Relaxed surfaces of Th2CrN3 (Immm)

Miller indices refer to the conventional cell with roughly a = 3.9 Å, b = 3.5 Å, c = 12.8 Å. A slab's termination, or an adsorbate's site, needn't be the most stable one. Unless it was free, the lattice is the bulk crystal's, which may come from another functional.

A (001) slab (4 Cr, 12 N and 8 Th atoms), relaxed in r2SCAN:
24
Lattice="5.2499 0 0 -0.5036 5.2262 0 0 0 26.2927" pbc="T T F"
N 0 0 7.861
N 2.373 2.613 7.861
Th 2.625 0 8.131
Th -0.252 2.613 8.131
Cr 0 0 9.939
N 3.811 1.307 9.912
Cr 2.373 2.613 9.939
N 0.935 3.92 9.912
Th 2.625 0 11.792
Th -0.252 2.613 11.792
N 0 0 12.089
N 2.373 2.613 12.089
N 2.625 0 14.204
N -0.252 2.613 14.204
Th 0 0 14.501
Th 2.373 2.613 14.501
Cr 2.625 0 16.354
N 1.187 1.307 16.381
Cr -0.252 2.613 16.354
N 3.56 3.92 16.381
Th 0 0 18.162
Th 2.373 2.613 18.162
N 2.625 0 18.432
N -0.252 2.613 18.432

A (013) slab (8 Cr, 24 N and 16 Th atoms), relaxed in r2SCAN:
48
Lattice="7.7728 0 0 1.9426 8.3095 0 0 0 26.5023" pbc="T T F"
N 3.886 5.916 8.293
N 7.772 5.916 8.293
Th 1.943 4.837 8.926
Th 5.829 4.837 8.926
N 1.943 2.164 9.222
N 5.83 2.164 9.222
Th 3.885 7.957 9.34
Th 7.772 7.957 9.34
Cr 3.886 2.17 9.378
Cr 7.772 2.17 9.378
N 1.943 6.666 10.506
N 5.829 6.666 10.506
N 3.886 3.867 10.648
N 7.773 3.867 10.648
Th 1.943 2.561 11.711
Th 5.829 2.561 11.711
N 1.943 0.003 11.839
Cr 3.886 0.019 11.847
N 5.829 0.003 11.839
Cr 7.772 0.019 11.847
Th 3.886 5.775 12.085
Th 7.772 5.775 12.085
N 3.886 1.614 13.245
N 7.772 1.614 13.245
N 1.943 4.447 13.257
N 5.83 4.447 13.257
Th 1.944 0.285 14.417
Th 5.83 0.285 14.417
Cr 1.943 6.041 14.655
Cr 5.83 6.041 14.655
N 3.887 6.057 14.663
N 7.773 6.057 14.663
Th 3.886 3.499 14.791
Th 7.773 3.499 14.791
N 1.943 2.193 15.855
N 5.829 2.193 15.855
N 1.943 7.704 15.997
N 5.829 7.704 15.997
Cr 1.943 3.89 17.125
Cr 5.83 3.89 17.125
Th 3.887 6.412 17.162
Th 7.773 6.412 17.162
N 3.886 3.896 17.28
N 7.773 3.896 17.28
Th 3.887 1.223 17.577
Th 7.773 1.223 17.577
N 1.944 0.145 18.209
N 5.83 0.145 18.209

A (110) slab (8 Cr, 24 N and 16 Th atoms), relaxed in r2SCAN:
48
Lattice="6.9213 0 0 -2.9383 9.7162 0 0 0 26.0713" pbc="T T F"
N 3.305 8.076 8.139
Th 4.728 6.692 9.118
Th 1.327 8.045 9.133
Cr 3.963 9.675 9.095
Th 2.779 1.72 9.216
Th -0.771 3.216 9.199
N 3.939 3.921 9.245
Cr 1.957 4.736 9.201
N 0.003 5.52 9.231
N 4.889 0.806 9.294
N -0.969 8.905 9.281
N 0.546 1.371 10.349
N 2.555 6.197 10.376
N 3.064 1.849 11.646
N -0.876 3.479 11.625
Th 5.34 0.922 11.74
Cr 1.1 2.689 11.671
Th 3.792 4.428 11.733
Th 0.39 5.812 11.719
N -1.866 6.724 11.693
Cr 3.086 7.518 11.736
N 1.111 8.327 11.716
Th -1.154 9.25 11.733
N 1.637 4.003 13.009
N 3.629 8.842 13.061
Th 2.864 2.206 14.33
Th -0.502 3.595 14.337
Cr 2.18 5.327 14.334
Th 1.474 8.417 14.337
Cr 0.183 0.439 14.4
N 5.14 1.279 14.424
N 4.155 4.517 14.354
N 0.211 6.121 14.377
Th -2.046 7.033 14.351
N -0.779 9.366 14.445
N 0.737 1.758 15.722
N 2.711 6.648 15.694
N 3.315 2.322 16.777
N -0.686 3.94 16.789
N -1.659 7.325 16.839
N 1.327 8.924 16.826
Th 5.425 1.409 16.854
Th 3.939 4.8 16.937
Cr 3.309 8.109 16.869
Th -0.885 9.629 16.871
Cr 1.303 3.169 16.976
Th 0.538 6.152 16.952
N 1.961 4.769 17.931

A (015) slab (10 Cr, 30 N and 20 Th atoms), relaxed in r2SCAN:
60
Lattice="7.7728 0 0 -1.9442 10.9036 0 0 0 24.8188" pbc="T T F"
Th 1.942 3.148 7.939
Th 5.828 3.148 7.939
N 1.942 5.508 8.308
N 5.829 5.508 8.308
N -0.001 9.415 8.343
N 3.886 9.415 8.343
Cr -0.001 5.558 8.45
Cr 3.885 5.558 8.45
N -0.001 1.8 8.564
N 3.886 1.8 8.564
Th 1.942 8.254 8.691
Th 5.829 8.254 8.691
Th 1.943 0.276 9.804
Th 5.829 0.276 9.804
N -0.001 6.883 10.098
N 3.886 6.883 10.098
Cr -0.001 2.892 10.328
N 1.943 2.885 10.298
Cr 3.886 2.892 10.328
N 5.829 2.885 10.298
N 1.942 9.638 10.679
N 5.829 9.638 10.679
Th 1.943 5.39 10.827
Th 5.829 5.39 10.827
Th -0.001 8.419 11.97
Th 3.886 8.419 11.97
N -0.001 4.076 12.069
N 3.886 4.076 12.069
Cr 0 0 12.409
N 1.943 0 12.409
Cr 3.886 0 12.409
N 5.83 0 12.409
N 1.943 6.828 12.749
N 5.829 6.828 12.749
Th 1.943 2.485 12.849
Th 5.829 2.485 12.849
Th 0 5.514 13.991
Th 3.886 5.514 13.991
N 0 1.265 14.14
N 3.886 1.265 14.14
N 0 8.018 14.521
Cr 1.943 8.011 14.491
N 3.886 8.018 14.521
Cr 5.829 8.011 14.491
N 1.943 4.02 14.721
N 5.829 4.02 14.721
Th -0.001 10.628 15.015
Th 3.886 10.628 15.015
Th 0 2.65 16.128
Th 3.886 2.65 16.128
N 1.943 9.104 16.255
N 5.829 9.104 16.255
Cr 1.943 5.346 16.368
Cr 5.83 5.346 16.368
N 1.943 1.489 16.476
N 5.829 1.489 16.476
N 0 5.396 16.511
N 3.886 5.396 16.511
Th 0 7.756 16.88
Th 3.887 7.756 16.88
